Relaxed crystal structures

LiIn2 (P-3m1), relaxed in r2SCAN:
{"group": "P-3m1", "cell": {"a": 3.326, "c": 7.133}, "sites": [["Li", "1a", 0, 0, 0], ["In", "2d", "1/3", "2/3", 0.3205]]}

LiIn2 (Cmcm), relaxed in r2SCAN:
{"group": "Cmcm", "cell": {"a": 3.591, "b": 9.331, "c": 8.198}, "sites": [["Li", "4c", 0, 0.4194, 0.25], ["In", "8f", 0, 0.1413, 0.0733]]}

NaIn2 (Cmcm), relaxed in PBEsol:
{"group": "Cmcm", "cell": {"a": 3.628, "b": 9.933, "c": 8.452}, "sites": [["Na", "4c", 0, 0.4225, 0.25], ["In", "8f", 0, 0.1429, 0.0716]]}

MgIn2 (P-3m1), relaxed in r2SCAN:
{"group": "P-3m1", "cell": {"a": 3.401, "c": 7.265}, "sites": [["Mg", "1a", 0, 0, 0], ["In", "2d", "1/3", "2/3", 0.3288]]}

CuIn2 (P4/mmm), relaxed in PBEsol:
{"group": "P4/mmm", "cell": {"a": 3.094, "c": 6.251}, "sites": [["Cu", "1a", 0, 0, 0], ["In", "2h", 0.5, 0.5, 0.2709]]}

AgIn2 (P-3m1), relaxed in PBEsol:
{"group": "P-3m1", "cell": {"a": 3.336, "c": 6.775}, "sites": [["Ag", "1a", 0, 0, 0], ["In", "2d", "1/3", "2/3", 0.3159]]}
